Relaxed structures from a DFT study of CO adsorbed on amorphous Al2O3 with 7.2 OH per nm²

They can include metastable forms and reference structures, such as a clean host or a free molecule. Learned potentials proposed many of the starting structures, and made any amorphous part.

A slab (Al36CH14O62), relaxed in r2SCAN+rVV10 with the first 52 atoms held:
113
Lattice="10.3634 0 0 -0.0736 10.699 0 0 0 29" pbc="T T F"
H 0.559 4.656 5
H 9.607 0.713 5.199
H 5.632 10.403 5.731
O 0.467 5.129 5.829
O 9.748 10.666 5.761
H 9.216 6.821 6.071
O 5.081 10.394 6.52
H 5.85 3.325 6.611
H 1.074 0.032 6.696
O 8.667 6.339 6.703
O 9.895 2.857 6.856
O 7.309 9.059 6.923
O 7.394 1.112 7.008
O 5.21 2.731 7.013
O 2.407 3.369 7.13
Al 9.449 4.684 7.081
Al 1.776 5.05 7.104
O 2.843 6.349 7.106
Al 8.641 10.293 7.097
O 1.708 0.529 7.281
Al 1.059 2.227 7.485
Al 5.694 1.061 7.626
O 7.882 4.029 7.639
O 9.609 8.793 7.656
Al 8.473 2.212 7.85
Al 5.698 9.097 7.78
Al 8.071 7.673 7.858
O 3.776 9.044 8.201
Al 3.864 3.176 8.336
O 0.419 4.942 8.326
O 9.387 0.712 8.424
Al 3.141 7.388 8.432
O 4.031 1.361 8.509
O 6.329 7.542 8.528
Al 2.936 10.63 8.5
O 5.972 10.427 8.972
Al 6.879 4.149 9.114
O 0.801 2.328 9.245
O 5.134 4.168 9.174
Al 10.305 8.272 9.16
O 1.593 7.613 9.329
O 9.011 7.104 9.36
O 7.605 2.534 9.503
O 2.728 4.054 9.619
Al 0.226 0.58 9.739
O 4.096 6.629 9.674
Al 0.954 4.024 9.782
O 1.936 10.629 9.955
O 7.274 5.504 10.122
Al 5.875 6.843 10.183
O 9.971 9.604 10.252
Al 4.009 4.947 10.604
Al 5.892 10.122 10.643
Al 8.887 5.938 10.715
O 10.047 4.544 10.954
Al 8.025 1.817 11.086
Al 1.991 7.265 11.079
O 9.75 1.327 11.211
O 6.373 8.447 11.197
O 4.391 10.533 11.501
O 6.89 0.561 11.576
O 2.477 5.647 11.566
O 5.235 5.974 11.616
O 0.266 7.42 11.657
Al 2.555 10.394 11.685
O 4.521 3.561 11.758
Al 10.095 9.124 11.897
O 2.741 8.53 12.056
O 7.667 3.123 12.193
O 2.309 1.427 12.323
O 8.599 5.925 12.536
O 0.883 10.222 12.531
Al 0.403 1.202 12.71
Al 3.5 2.587 12.826
Al 6.026 3.328 12.766
Al 9.631 4.351 12.813
Al 7.064 8.489 12.879
Al 5.349 0.23 13.043
O 8.813 8.626 12.957
Al 2.264 5.347 13.307
Al 5.14 6.132 13.318
O 0.287 2.907 13.36
Al 9.967 7.023 13.437
O 5.079 1.909 13.49
O 0.543 5.491 13.524
H 1.233 3.252 13.657
O 2.621 3.73 13.794
O 6.484 7.144 13.838
O 6.621 9.983 13.786
O 9.403 0.907 13.921
O 6.037 4.699 13.893
O 3.5 6.555 13.875
Al 2.859 8.324 13.923
O 3.889 9.981 13.907
Al 7.631 5.635 14.226
O 1.002 8.029 14.152
O 8.655 4.131 14.381
Al 8.05 10.637 14.645
Al 9.182 2.497 14.866
O 8.921 6.787 14.939
H 3.898 10.049 14.878
H 0.867 8.298 15.069
H 8.646 7.643 15.334
O 7.618 1.544 15.368
O 3.013 8.591 15.689
O 8.479 9.416 15.807
H 7.061 1.716 16.127
O 10.086 2.454 16.327
H 3.063 7.834 16.271
C 6.968 5.415 16.372
H 0.388 3.115 16.511
H 9.037 9.677 16.542
O 6.673 5.176 17.428

A slab (Al36CH14O62), relaxed in r2SCAN+rVV10 with the first 52 atoms held:
113
Lattice="10.3634 0 0 -0.0736 10.699 0 0 0 29" pbc="T T F"
H 0.559 4.656 5
H 9.607 0.713 5.199
H 5.632 10.403 5.731
O 0.467 5.129 5.829
O 9.748 10.666 5.761
H 9.216 6.821 6.071
O 5.081 10.394 6.52
H 5.85 3.325 6.611
H 1.074 0.032 6.696
O 8.667 6.339 6.703
O 9.895 2.857 6.856
O 7.309 9.059 6.923
O 7.394 1.112 7.008
O 5.21 2.731 7.013
O 2.407 3.369 7.13
Al 9.449 4.684 7.081
Al 1.776 5.05 7.104
O 2.843 6.349 7.106
Al 8.641 10.293 7.097
O 1.708 0.529 7.281
Al 1.059 2.227 7.485
Al 5.694 1.061 7.626
O 7.882 4.029 7.639
O 9.609 8.793 7.656
Al 8.473 2.212 7.85
Al 5.698 9.097 7.78
Al 8.071 7.673 7.858
O 3.776 9.044 8.201
Al 3.864 3.176 8.336
O 0.419 4.942 8.326
O 9.387 0.712 8.424
Al 3.141 7.388 8.432
O 4.031 1.361 8.509
O 6.329 7.542 8.528
Al 2.936 10.63 8.5
O 5.972 10.427 8.972
Al 6.879 4.149 9.114
O 0.801 2.328 9.245
O 5.134 4.168 9.174
Al 10.305 8.272 9.16
O 1.593 7.613 9.329
O 9.011 7.104 9.36
O 7.605 2.534 9.503
O 2.728 4.054 9.619
Al 0.226 0.58 9.739
O 4.096 6.629 9.674
Al 0.954 4.024 9.782
O 1.936 10.629 9.955
O 7.274 5.504 10.122
Al 5.875 6.843 10.183
O 9.971 9.604 10.252
Al 4.009 4.947 10.604
Al 5.888 10.123 10.641
Al 8.892 5.935 10.699
O 10.053 4.547 10.951
Al 8.024 1.816 11.091
Al 1.987 7.267 11.082
O 9.752 1.322 11.224
O 6.373 8.449 11.19
O 4.388 10.532 11.499
O 6.888 0.556 11.576
O 2.475 5.649 11.569
O 5.233 5.974 11.621
O 0.265 7.422 11.663
Al 2.551 10.398 11.68
O 4.518 3.57 11.765
Al 10.095 9.127 11.899
O 2.733 8.533 12.061
O 7.637 3.123 12.183
O 2.311 1.432 12.292
O 8.608 5.929 12.509
O 0.885 10.22 12.539
Al 0.414 1.199 12.742
Al 3.49 2.588 12.818
Al 6.012 3.332 12.78
Al 9.664 4.358 12.805
Al 7.062 8.504 12.869
Al 5.346 0.233 13.039
O 8.813 8.619 12.963
O 0.293 2.916 13.344
Al 2.263 5.351 13.311
Al 5.123 6.141 13.325
O 5.067 1.91 13.493
O 0.542 5.508 13.532
Al 9.955 7.037 13.457
H 1.231 3.251 13.661
O 2.625 3.735 13.794
O 6.485 7.145 13.806
O 6.618 9.987 13.783
O 9.383 0.926 13.931
O 6.042 4.715 13.916
O 3.487 6.566 13.88
Al 2.842 8.334 13.929
O 3.908 9.966 13.911
Al 7.635 5.632 14.091
O 0.978 8.039 14.172
O 8.645 4.142 14.343
Al 8.033 10.65 14.654
Al 9.138 2.513 14.856
O 8.851 6.74 14.941
H 3.944 10.008 14.884
H 0.832 8.361 15.07
H 8.568 7.586 15.345
C 1.899 1.092 15.407
O 7.579 1.558 15.351
O 2.991 8.616 15.691
O 8.481 9.418 15.793
H 6.944 1.778 16.032
O 2.577 1.173 16.304
O 10.074 2.506 16.302
H 3.037 7.866 16.284
H 0.124 3.314 16.602
H 8.932 9.668 16.6

A slab (Al36CH14O62), relaxed in r2SCAN+rVV10 with the first 52 atoms held:
113
Lattice="10.3634 0 0 -0.0736 10.699 0 0 0 29" pbc="T T F"
H 0.559 4.656 5
H 9.607 0.713 5.199
H 5.632 10.403 5.731
O 0.467 5.129 5.829
O 9.748 10.666 5.761
H 9.216 6.821 6.071
O 5.081 10.394 6.52
H 5.85 3.325 6.611
H 1.074 0.032 6.696
O 8.667 6.339 6.703
O 9.895 2.857 6.856
O 7.309 9.059 6.923
O 7.394 1.112 7.008
O 5.21 2.731 7.013
O 2.407 3.369 7.13
Al 9.449 4.684 7.081
Al 1.776 5.05 7.104
O 2.843 6.349 7.106
Al 8.641 10.293 7.097
O 1.708 0.529 7.281
Al 1.059 2.227 7.485
Al 5.694 1.061 7.626
O 7.882 4.029 7.639
O 9.609 8.793 7.656
Al 8.473 2.212 7.85
Al 5.698 9.097 7.78
Al 8.071 7.673 7.858
O 3.776 9.044 8.201
Al 3.864 3.176 8.336
O 0.419 4.942 8.326
O 9.387 0.712 8.424
Al 3.141 7.388 8.432
O 4.031 1.361 8.509
O 6.329 7.542 8.528
Al 2.936 10.63 8.5
O 5.972 10.427 8.972
Al 6.879 4.149 9.114
O 0.801 2.328 9.245
O 5.134 4.168 9.174
Al 10.305 8.272 9.16
O 1.593 7.613 9.329
O 9.011 7.104 9.36
O 7.605 2.534 9.503
O 2.728 4.054 9.619
Al 0.226 0.58 9.739
O 4.096 6.629 9.674
Al 0.954 4.024 9.782
O 1.936 10.629 9.955
O 7.274 5.504 10.122
Al 5.875 6.843 10.183
O 9.971 9.604 10.252
Al 4.009 4.947 10.604
Al 5.883 10.121 10.642
Al 8.891 5.933 10.7
O 10.056 4.547 10.954
Al 8.011 1.816 11.089
Al 1.991 7.269 11.083
O 9.742 1.328 11.214
O 6.37 8.449 11.192
O 4.386 10.537 11.501
O 6.888 0.548 11.578
O 2.476 5.649 11.567
O 5.236 5.97 11.618
O 0.274 7.427 11.667
Al 2.55 10.398 11.689
O 4.508 3.571 11.777
Al 10.096 9.127 11.896
O 2.736 8.535 12.063
O 7.624 3.118 12.182
O 2.305 1.428 12.322
O 8.616 5.932 12.508
O 0.876 10.228 12.538
Al 0.396 1.211 12.714
Al 3.489 2.585 12.838
Al 6.008 3.332 12.787
Al 9.68 4.367 12.811
Al 7.065 8.509 12.871
Al 5.348 0.232 13.044
O 8.816 8.618 12.954
O 0.302 2.918 13.348
Al 2.268 5.352 13.31
Al 5.132 6.138 13.322
O 5.067 1.909 13.498
O 0.55 5.517 13.536
Al 9.962 7.046 13.46
H 1.251 3.253 13.664
O 2.616 3.736 13.802
O 6.49 7.147 13.802
O 6.622 9.99 13.79
O 9.404 0.928 13.941
O 6.048 4.717 13.918
O 3.497 6.559 13.874
Al 2.859 8.326 13.931
O 3.899 9.968 13.909
Al 7.642 5.637 14.09
O 0.993 8.045 14.182
O 8.652 4.148 14.334
Al 8.04 10.655 14.661
Al 9.138 2.523 14.863
O 8.856 6.749 14.939
H 3.925 10.039 14.879
H 0.867 8.31 15.102
O 7.577 1.57 15.336
H 8.571 7.596 15.344
O 3.033 8.569 15.697
O 2.122 0.796 15.82
O 8.49 9.431 15.802
H 6.993 1.768 16.068
C 1.283 0.137 16.186
O 10.031 2.519 16.329
H 3.122 7.803 16.263
H 9.195 9.659 16.413
H 0.209 3.269 16.571

A slab (Al36CH14O62), relaxed in r2SCAN+rVV10 with the first 52 atoms held:
113
Lattice="10.3634 0 0 -0.0736 10.699 0 0 0 29" pbc="T T F"
H 0.559 4.656 5
H 9.607 0.713 5.199
H 5.632 10.403 5.731
O 0.467 5.129 5.829
O 9.748 10.666 5.761
H 9.216 6.821 6.071
O 5.081 10.394 6.52
H 5.85 3.325 6.611
H 1.074 0.032 6.696
O 8.667 6.339 6.703
O 9.895 2.857 6.856
O 7.309 9.059 6.923
O 7.394 1.112 7.008
O 5.21 2.731 7.013
O 2.407 3.369 7.13
Al 9.449 4.684 7.081
Al 1.776 5.05 7.104
O 2.843 6.349 7.106
Al 8.641 10.293 7.097
O 1.708 0.529 7.281
Al 1.059 2.227 7.485
Al 5.694 1.061 7.626
O 7.882 4.029 7.639
O 9.609 8.793 7.656
Al 8.473 2.212 7.85
Al 5.698 9.097 7.78
Al 8.071 7.673 7.858
O 3.776 9.044 8.201
Al 3.864 3.176 8.336
O 0.419 4.942 8.326
O 9.387 0.712 8.424
Al 3.141 7.388 8.432
O 4.031 1.361 8.509
O 6.329 7.542 8.528
Al 2.936 10.63 8.5
O 5.972 10.427 8.972
Al 6.879 4.149 9.114
O 0.801 2.328 9.245
O 5.134 4.168 9.174
Al 10.305 8.272 9.16
O 1.593 7.613 9.329
O 9.011 7.104 9.36
O 7.605 2.534 9.503
O 2.728 4.054 9.619
Al 0.226 0.58 9.739
O 4.096 6.629 9.674
Al 0.954 4.024 9.782
O 1.936 10.629 9.955
O 7.274 5.504 10.122
Al 5.875 6.843 10.183
O 9.971 9.604 10.252
Al 4.009 4.947 10.604
Al 5.879 10.115 10.639
Al 8.893 5.933 10.701
O 10.051 4.541 10.946
Al 8.014 1.815 11.089
Al 1.99 7.266 11.081
O 9.741 1.32 11.217
O 6.372 8.452 11.198
O 4.386 10.535 11.508
O 6.872 0.557 11.578
O 2.487 5.656 11.579
O 5.233 5.975 11.623
O 0.269 7.412 11.649
Al 2.551 10.404 11.674
O 4.519 3.563 11.766
Al 10.1 9.114 11.894
O 2.729 8.547 12.054
O 7.635 3.121 12.18
O 2.319 1.415 12.342
O 8.608 5.916 12.508
O 0.882 10.218 12.535
Al 0.398 1.197 12.722
Al 3.501 2.588 12.838
Al 6.014 3.337 12.785
Al 9.664 4.346 12.804
Al 7.075 8.508 12.882
O 8.823 8.597 12.947
Al 5.396 0.239 13.024
O 0.31 2.91 13.328
Al 2.266 5.364 13.326
Al 5.13 6.151 13.329
O 5.079 1.905 13.498
O 0.541 5.491 13.523
Al 9.959 7.024 13.451
H 1.244 3.251 13.649
O 2.637 3.747 13.798
O 6.493 7.149 13.81
O 6.665 10.004 13.794
O 9.415 0.921 13.946
O 6.045 4.72 13.916
O 3.495 6.594 13.891
Al 2.82 8.346 13.907
O 4 9.887 13.944
Al 7.644 5.625 14.098
O 0.984 8 14.17
O 8.651 4.124 14.342
Al 8.074 10.646 14.695
Al 9.181 2.513 14.884
O 8.859 6.73 14.936
H 4.138 10.009 14.896
H 0.893 8.082 15.149
H 8.584 7.578 15.345
O 7.635 1.552 15.405
O 8.501 9.391 15.807
C 2.744 8.622 15.985
H 7.084 1.741 16.164
O 10.164 2.496 16.286
H 9.203 9.543 16.443
H 0.293 3.27 16.554
O 3.839 9.146 16.625
O 1.742 8.402 16.652
H 3.607 9.265 17.563
